Relaxed structures: amorphous Zr85Ta9Si6 oxide

A learned potential made each cell by melting and quenching, and DFT then relaxed it at 0 K.

A cell of the glass, with its volume free (O65Si2Ta2Zr28), relaxed in r2SCAN+rVV10:
97
Lattice="10.5485 0 0 0 10.5485 0 0 0 10.5485" pbc="T T T"
O 3.644 8.307 0.004
O 2.42 3.697 0.214
Ta 8.869 0.339 0.621
O 7.009 1.147 0.811
O 8.579 7.039 0.854
Zr 9.056 4.999 1.035
Zr 1.077 2.252 1.089
O 6.688 5.194 1.126
O 0.302 8.292 1.215
Zr 3.503 9.907 1.322
Zr 6.236 7.232 1.373
Zr 6.593 3.028 1.639
Zr 3.542 4.762 1.644
O 5.512 9.176 1.721
O 9.585 1.642 1.889
O 0.172 3.983 1.864
O 8.382 9.584 2.048
O 1.7 0.59 2.265
O 4.667 6.561 2.414
Ta 9.516 7.997 2.403
O 4.374 0.849 2.564
O 4.917 3.619 2.632
O 2.394 3.194 2.709
O 8.221 3.907 2.702
O 9.839 6.073 2.829
O 2.621 8.879 2.841
O 2.35 5.86 2.906
Zr 6.107 10.439 3.244
O 7.058 1.696 3.27
O 7.405 7.102 3.256
Zr 0.942 4.634 3.731
Zr 9.006 2.072 3.863
O 10.501 8.581 3.945
Zr 3.395 7.368 4.003
Zr 1.436 10.214 4.041
Zr 3.785 2.402 4.093
Zr 8.359 5.323 4.206
O 5.05 8.866 4.349
O 9.997 0.427 4.417
O 0.141 2.932 4.601
O 7.413 9.637 4.669
O 5.107 0.913 5.01
O 2.319 1.251 5.13
O 8.069 3.397 5.195
O 2.369 3.954 5.171
O 10.085 5.384 5.194
Zr 6.516 7.636 5.184
O 4.746 6.516 5.316
O 2.813 9.074 5.384
O 4.781 3.623 5.461
O 2.226 6.599 5.626
Zr 9.207 9.429 5.588
O 7.056 5.651 5.693
O 8.623 7.486 5.758
Zr 4.531 9.998 6.19
Zr 6.509 3.776 6.442
Zr 1.198 2.601 6.481
Zr 3.563 5.173 6.48
O 0.504 9.576 6.505
O 5.994 8.698 6.916
Zr 9.433 5.941 7.116
Zr 1.879 8.144 7.12
O 9.988 1.685 7.206
O 8.559 9.863 7.441
O 10.466 4.115 7.514
O 2.448 3.881 7.701
O 7.043 2.378 7.8
O 5.239 4.82 7.776
O 0.637 6.6 7.864
O 3.267 9.593 7.855
O 4.535 1.125 7.952
O 1.764 1.161 8.036
O 7.902 4.758 8.013
O 3.326 6.838 8.158
Zr 10.312 0.026 8.445
O 8.804 7.309 8.461
Si 3.147 0.515 8.613
Zr 9.032 3.026 8.579
Zr 7.252 8.649 8.613
O 0.949 8.924 8.909
Zr 6.193 1.403 9.346
Zr 1.314 4.58 9.252
O 8.507 1.154 9.391
Zr 6.256 4.971 9.539
O 6.174 9.996 9.506
O 0.155 2.971 9.843
Si 3.336 6.925 9.808
O 6.421 7.069 9.781
Zr 10.355 7.542 9.841
O 10.05 5.45 9.903
O 8.999 9.302 9.949
O 3.203 0.593 10.23
O 5.484 3.116 10.346
O 1.835 6.4 10.259
O 8.002 3.64 10.386
O 4.302 5.696 10.381
O 0.163 0.541 10.522

A cell of the glass, with its volume free (O68Si2Ta4Zr27), relaxed in r2SCAN+rVV10:
101
Lattice="10.9211 0 0 0 10.9211 0 0 0 10.9211" pbc="T T T"
O 2.613 3.97 0.008
O 5.958 6.753 0.212
O 9.856 3.032 0.322
O 8.45 5.491 0.336
O 3.325 7.471 0.284
O 5.91 10.752 0.321
Zr 5.202 8.608 0.507
Zr 2.245 5.787 0.733
O 5.613 3.917 0.914
O 4.171 1.889 1.292
O 0.252 5.984 1.262
Zr 8.852 1.447 1.433
O 9.696 10.547 1.41
O 8.87 7.93 1.607
O 3.812 9.821 1.556
Zr 9.643 4.529 1.743
O 0.949 9.104 2.119
Zr 5.318 0.376 2.163
O 3.452 5.262 2.264
O 6.129 9.173 2.268
Ta 4.529 3.776 2.546
O 8.313 3.145 2.574
O 7.423 0.683 2.736
O 10.497 1.562 2.733
Zr 10.704 7.409 2.705
Ta 10.847 10.562 2.926
O 1.793 0.347 3.101
Zr 2.765 9.432 3.158
Zr 7.746 8.773 3.284
O 5.567 2.117 3.438
O 0.161 3.955 3.357
O 9.542 5.899 3.425
O 3.105 2.877 3.617
O 1.487 7.092 3.679
O 9.82 9.108 3.802
O 5.562 4.615 3.874
O 7.171 7.056 3.87
O 4.355 10.755 4.005
Zr 1.087 2.274 4.075
Ta 7.456 2.161 4.267
O 3.826 8.195 4.444
O 0.097 0.417 4.879
O 8.054 3.859 4.997
Zr 10.047 4.658 5.062
O 7.028 9.669 5.053
O 8.506 0.974 5.203
Zr 4.186 1.799 5.181
Zr 6.675 5.693 5.195
O 1.606 9.271 5.176
Zr 2.212 7.227 5.549
Zr 5.026 9.355 5.596
O 2.238 1.96 5.79
O 6.214 2.022 5.78
O 0.004 2.974 5.784
O 3.514 5.713 5.895
O 0.511 5.806 6.005
Si 0.698 10.325 5.974
O 5.859 7.395 6.245
O 8.583 5.844 6.323
O 4.208 0.198 6.456
Zr 8.22 10.385 6.691
O 10.315 9.715 6.778
O 4.246 2.951 6.949
O 5.96 4.711 6.901
O 1.477 0.065 7.247
O 8.1 8.235 7.34
O 3.83 8.76 7.258
Ta 4.064 4.857 7.447
O 1.553 7.469 7.522
Zr 1.214 2.362 7.565
O 6.32 9.991 7.592
Si 8.484 6.716 7.67
Zr 6.237 2.728 7.76
O 7.826 1.402 7.862
O 2.221 4.244 7.877
Zr 0.605 5.655 8.097
Zr 5.948 7.976 8.186
O 10.626 3.77 8.303
Zr 3.564 10.769 8.313
O 4.359 6.471 8.551
O 9.745 6.523 8.673
O 8.819 10.295 8.743
O 10.768 1.24 8.827
O 7.253 6.395 8.759
Zr 10.842 10.08 8.832
O 5.257 1.233 9.007
O 2.662 1.627 9.02
O 7.595 3.732 9.036
Zr 2.811 7.859 9.144
O 4.997 3.97 9.226
Zr 9.242 2.579 9.277
O 2 9.703 9.34
O 4.593 9.179 9.503
Zr 6.947 10.862 9.518
O 1.602 6.257 9.732
O 7.105 8.781 10.062
O 10.359 8.639 10.154
Zr 3.895 2.624 10.347
Zr 6.558 5.031 10.433
O 8.048 1.339 10.525
Zr 8.749 7.609 10.576

A cell of the glass, with its volume free (O65Si2Ta2Zr28), relaxed in r2SCAN+rVV10:
97
Lattice="10.5314 0 0 0 10.5314 0 0 0 10.5314" pbc="T T T"
Zr 0.484 3.284 0.032
O 3.995 3.296 0.016
O 6.65 4.378 0.002
O 9.141 4.116 0.196
Zr 4.775 5.158 0.204
O 8.234 6.943 0.207
Ta 9.62 8.311 0.329
O 0.502 7.124 0.376
O 2.302 1.353 0.547
O 8.349 10.198 0.452
O 3.084 6.524 0.673
Zr 4.555 8.107 0.739
O 2.893 9.323 0.814
Si 1.701 10.387 0.838
Zr 6.288 0.245 1.187
O 7.567 1.957 1.371
Zr 7.994 5.213 1.457
O 1.619 4.195 1.551
O 5.709 6.471 1.64
O 0.01 2.268 1.819
Zr 3.375 2.77 1.866
Zr 9.299 0.643 2.102
O 9.339 8.706 2.158
O 0.872 10.427 2.248
O 5.308 9.248 2.263
O 4.087 4.622 2.367
O 4.985 1.602 2.487
Zr 2.291 6.027 2.57
O 6.794 4.192 2.799
O 9.704 4.804 2.835
O 7.371 0.108 3.029
O 7.9 6.655 3.006
O 1.093 7.457 3.266
O 3.827 7.059 3.444
Zr 6.797 2.314 3.546
O 2.38 2.378 3.554
Zr 0.359 3.195 3.596
O 8.958 2.108 3.652
Zr 5.666 5.821 3.746
Zr 7.895 8.651 3.682
Zr 0.9 9.271 3.982
O 9.548 10.208 4.146
O 2.802 10.1 4.183
O 1.719 4.941 4.334
Zr 4.477 8.88 4.358
Zr 9.084 5.733 4.53
O 6.21 7.796 4.478
Zr 3.865 1.44 4.716
O 5.177 3.007 4.743
O 5.317 0.111 4.942
O 7.293 5.179 5.129
O 9.038 7.793 5.079
O 0.613 1.663 5.219
O 9.645 3.902 5.39
Zr 9.118 1.275 5.614
O 7.343 2.213 5.62
O 4.824 5.452 5.679
Si 1.587 5.358 5.909
O 1.059 8.848 5.954
O 0.121 6.104 6.069
O 3.944 8.425 6.29
Zr 6.244 3.945 6.475
O 3.114 1.652 6.578
O 1.329 3.936 6.684
O 2.521 6.265 6.813
O 9.196 10.069 6.798
Zr 9.9 8.081 6.957
Ta 1.31 1.997 7.075
O 9.898 2.099 7.424
Zr 9.728 4.479 7.456
Zr 4.488 6.617 7.454
Zr 2.459 9.157 7.519
O 8.838 6.345 7.663
O 6.359 8.407 7.703
O 5.21 2.864 7.834
O 6.254 5.62 7.752
O 1.098 0.219 7.894
O 7.959 3.718 8.016
O 0.899 7.922 8.3
O 3.997 0.041 8.36
O 7.632 0.892 8.506
Zr 5.982 10.229 8.46
Zr 9.576 0.223 8.789
Zr 7.281 7.022 8.836
O 3.339 7.935 8.849
O 1.819 2.595 8.876
O 3.584 5.317 8.936
Zr 3.869 2.054 8.961
O 8.962 8.669 8.951
O 0.51 4.887 9.064
Zr 1.891 6.457 9.372
O 5.443 6.869 9.74
Zr 7.627 2.684 9.822
O 9.631 1.867 9.945
O 5.687 1.373 10.039
O 5.88 9.338 10.251
O 0.403 9.918 10.397

A cell of the glass, with its volume free (O68Si2Ta4Zr27), relaxed in r2SCAN+rVV10:
101
Lattice="10.693 0 0 0 10.693 0 0 0 10.693" pbc="T T T"
O 5.43 7.834 0.071
Zr 8.146 0.938 0.277
Zr 10.298 3.527 0.266
Zr 1.638 9.061 0.369
O 4.333 2.818 0.608
O 2.026 0.37 0.718
O 0.368 7.404 0.727
O 5.927 5.461 0.865
O 9.949 1.54 1.041
Ta 4.367 6.734 1.36
O 9.056 4.545 1.505
O 3.202 5.228 1.608
O 4.565 0.258 1.7
O 8.194 7.186 1.711
O 6.954 3.028 1.805
O 1.147 3.062 1.885
O 3.275 8.293 1.858
O 7.406 0.48 2.106
Zr 0.829 0.855 2.25
O 0.545 9.475 2.188
Zr 5.237 2.013 2.579
Si 8.029 3.991 2.638
Zr 10.334 7.572 2.661
Ta 2.059 4.417 2.957
O 0.907 5.883 2.971
O 5.149 6.683 3.118
O 6.26 9.034 3.143
O 3.921 3.408 3.201
O 2.535 0.766 3.337
O 7.093 5.116 3.345
Si 7.5 10.104 3.271
O 8.774 9.03 3.353
Zr 4.172 9.77 3.453
Zr 7.306 7.148 3.559
O 8.985 3.222 3.731
O 9.274 6.362 3.999
O 5.136 0.699 4.145
O 10.663 0.924 4.35
O 6.187 3.044 4.286
Zr 5.062 4.846 4.333
O 1.442 3.205 4.537
O 3.01 5.29 4.571
O 7.785 0.158 4.685
O 10.671 8.382 5.093
O 2.707 9.681 5.103
Ta 10.107 2.669 5.153
Zr 1.973 0.938 5.284
O 5.094 8.94 5.404
O 7.989 7.817 5.506
Zr 9.106 9.659 5.597
O 5.987 6.184 5.666
Zr 5.636 2.112 5.935
Zr 9.671 6.328 5.996
O 3.699 1.493 6.114
O 10.476 4.391 6.055
O 4.679 4.012 6.227
Zr 1.928 4.595 6.214
O 1.176 6.445 6.266
O 8.912 2.211 6.445
Zr 6.248 8.001 6.644
O 6.07 0.329 6.666
O 0.875 2.068 6.665
Zr 1.269 8.483 6.793
O 8.151 5.193 6.937
Zr 4.096 10.178 6.86
O 10.384 10.125 7.13
O 3.326 8.14 7.247
O 7.825 9.301 7.383
O 2.103 10.478 7.353
Zr 6.058 4.947 7.516
O 6.713 2.908 7.675
O 10.191 7.599 7.685
O 2.294 4.644 8.131
Zr 8.729 3.435 8.183
O 5.445 6.755 8.209
O 5.384 9.123 8.259
Zr 0.893 1.063 8.505
Zr 6.556 0.166 8.599
O 4.503 0.707 8.607
O 8.55 0.735 8.858
Zr 9.245 9.291 8.866
O 10.442 2.546 9.086
O 4.823 4.143 9.092
O 1.754 7.817 9.108
Ta 3.92 7.838 9.07
O 9.769 4.887 9.211
O 7.209 5.12 9.37
O 2.376 2.113 9.53
Zr 0.188 6.465 9.577
O 0.265 10.061 9.744
O 9.011 7.438 9.804
Zr 2.972 4.12 9.949
O 3.452 9.439 10.04
O 8.228 2.936 10.201
O 3.528 6.321 10.175
O 7.659 9.65 10.218
O 6.206 1.371 10.333
Zr 3.889 0.907 10.505
Zr 6.244 3.657 10.498
O 1.136 4.865 10.606
Zr 7.25 6.87 10.62

A cell of the glass, with its volume free (O65Si2Ta2Zr28), relaxed in r2SCAN+rVV10:
97
Lattice="10.706 0 0 0 10.706 0 0 0 10.706" pbc="T T T"
Zr 0.856 1.842 0.022
Zr 3.406 3.987 0.033
O 4.967 10.053 0.217
O 9.955 2.943 0.606
O 7.264 4.055 0.636
O 2.573 5.79 0.754
O 7.329 9.746 0.96
Zr 3.13 10.036 1.058
O 7.491 1.601 1.227
O 5.733 7.135 1.219
O 1.875 3.282 1.278
O 9.746 9.541 1.631
Zr 0.783 5.06 1.736
O 9.348 5.273 1.742
O 0.947 0.746 1.814
Zr 5.957 5.229 1.758
Ta 8.614 3.372 1.866
O 4.49 3.792 1.971
Zr 8.101 0.019 2.545
O 3.726 0.647 2.569
O 0.137 6.984 2.616
O 2.369 8.918 2.589
O 8.983 1.869 3.093
Zr 0.373 8.938 3.072
O 10.626 3.696 3.25
O 7.593 4.554 3.24
O 7.93 7.923 3.311
O 2.158 5.371 3.388
Zr 3.905 2.547 3.493
Zr 0.323 1.467 3.581
O 5.501 5.924 3.67
Zr 9.037 6.253 3.656
O 4.641 8.32 3.74
O 9.677 10.449 3.907
O 6.634 10.663 3.925
O 2.023 2.496 4.166
O 5.982 2.603 4.191
Zr 3.38 9.881 4.32
Zr 3.625 6.503 4.366
O 1.386 10.444 4.416
Zr 6.486 7.951 4.714
Zr 1.141 4.339 4.828
Si 5.992 1.121 4.887
O 10.37 8.195 4.887
O 4.368 0.905 4.98
O 4.114 4.244 4.987
O 10.396 5.679 5.15
Zr 6.347 4.588 5.277
O 7.532 6.242 5.275
O 2.666 8.199 5.411
O 10.428 1.585 5.821
Zr 9.728 9.974 5.884
O 2.258 5.762 5.965
O 7.899 8.985 6.003
O 7.942 3.493 6.093
O 4.858 6.648 6.059
O 5.268 9.347 6.059
O 6.792 1.132 6.286
Zr 0.768 7.21 6.359
O 1.461 3.454 6.695
Si 0.625 2.131 7.124
Zr 3.535 4.387 7.059
O 3.858 2.481 7.159
O 0.258 9.136 7.196
Ta 8.413 2.187 7.324
Zr 4.072 8.187 7.267
O 8.756 0.278 7.391
O 5.621 4.432 7.366
Zr 6.76 10 7.454
O 1.476 0.949 7.785
O 10.583 6.299 7.87
O 3.252 9.961 7.933
O 2.195 7.657 7.985
O 10.116 2.636 8.12
O 5.475 0.472 8.489
O 5.664 8.275 8.535
Zr 3.579 1.248 8.585
O 8.069 4.94 8.777
Zr 1.408 9.654 8.845
O 7.419 2.24 8.922
O 3.05 5.228 8.881
Zr 6.388 4.08 9.256
Zr 9.428 6.157 9.442
O 7.55 10.053 9.368
O 2.263 2.778 9.531
Zr 1.831 6.673 9.785
O 0.018 8.096 9.778
O 10.563 0.109 9.859
O 4.914 2.418 10.079
O 2.409 0.403 10.247
O 8.132 7.569 10.169
Zr 6.375 0.819 10.371
O 5.171 5.12 10.438
O 0.306 5.434 10.433
O 2.483 8.535 10.433
Zr 9.265 9.369 10.437
Zr 6.243 8.35 10.542

A cell of the glass, with its volume free (O68SiTa4Zr28), relaxed in r2SCAN+rVV10:
101
Lattice="10.8114 0 0 0 10.8114 0 0 0 10.8114" pbc="T T T"
O 10.084 6.151 0.224
Zr 9.81 8.433 0.205
O 7.533 5.402 0.294
Zr 3.744 8.499 0.265
O 6.756 0.397 0.57
O 1.028 7.893 0.612
Ta 0.464 1.002 0.957
Zr 5.081 1.36 0.969
O 7.841 8.133 0.988
O 5.354 7.308 1.113
O 4.078 10.374 1.252
O 9.156 3.924 1.548
O 2.026 5.426 1.516
O 6.508 2.693 1.832
O 1.014 2.687 1.872
Zr 0.171 4.667 1.979
Zr 7.216 4.552 2.061
O 3.085 7.859 2.148
O 10.052 9.187 2.088
O 1.697 0.2 2.216
O 9.989 1.068 2.499
Zr 6.55 8.123 2.528
O 5.297 4.993 2.773
Zr 1.037 8.051 2.769
O 4.595 1.529 2.918
Zr 3.54 5.888 2.88
O 10.408 6.47 2.964
O 7.434 6.434 3.283
Zr 3.457 10.607 3.285
O 5.385 9.571 3.449
Zr 9.357 10.372 3.713
Zr 0.71 1.971 3.843
Zr 6.377 2.236 3.912
O 0.51 4.098 3.921
O 7.567 0.608 4.023
O 7.516 3.934 3.998
O 7.867 8.819 4.139
O 1.983 6.66 4.189
O 2.308 9.186 4.233
O 3.056 4.35 4.407
O 4.738 6.93 4.468
Zr 9.118 7.031 4.527
O 10.551 8.557 4.45
O 0.269 0.141 4.627
O 2.591 1.43 4.559
Zr 6.185 5.411 4.92
O 5.31 3.546 5.095
O 9.999 2.378 5.224
Zr 6.324 10.139 5.241
O 5.331 1.109 5.418
Ta 1.475 5.063 5.391
Zr 3.258 7.94 5.642
Zr 3.689 2.635 5.757
O 10.567 5.892 5.806
O 7.921 6.06 5.884
O 4.456 9.601 5.911
Zr 0.24 9.621 6.17
O 9.098 10.729 6.168
O 1.805 3.5 6.514
O 9.337 8.169 6.543
O 2.569 6.135 6.583
O 7.724 2.92 6.763
O 5.513 5.355 6.847
Ta 9.376 1.908 6.878
O 2.028 9.389 6.994
O 6.662 9.46 7.171
O 4.219 7.693 7.509
O 0.349 1.131 7.556
Zr 9.46 6.41 7.556
O 4.747 3.081 7.798
O 2.887 1.457 8.038
Zr 6.65 4.069 8.011
Zr 8.531 9.57 8.015
Zr 4.703 9.574 8.065
O 10.047 3.309 8.185
O 10.589 9.519 8.243
O 8.24 0.836 8.262
Zr 3.925 5.849 8.268
Zr 1.21 2.996 8.64
O 8.261 5.169 8.622
O 0.309 6.564 8.565
O 5.338 0.64 8.789
Si 4.288 1.866 8.806
O 2.402 4.619 8.943
Zr 1.391 10.597 8.869
O 8.424 7.714 9.083
O 5.62 5.556 9.352
O 3.119 9.735 9.493
O 7.387 2.906 9.731
O 5.467 8.61 9.73
O 3.147 6.911 9.919
O 1.402 1.568 10.129
O 8.681 10.036 10.081
Ta 8.012 1.067 10.156
Zr 1.279 6.035 10.234
Zr 6.757 7.048 10.213
O 4.148 2.386 10.332
Zr 9.148 4.202 10.27
O 0.399 4.077 10.416
O 0.352 10.215 10.675
O 9.595 1.814 10.799
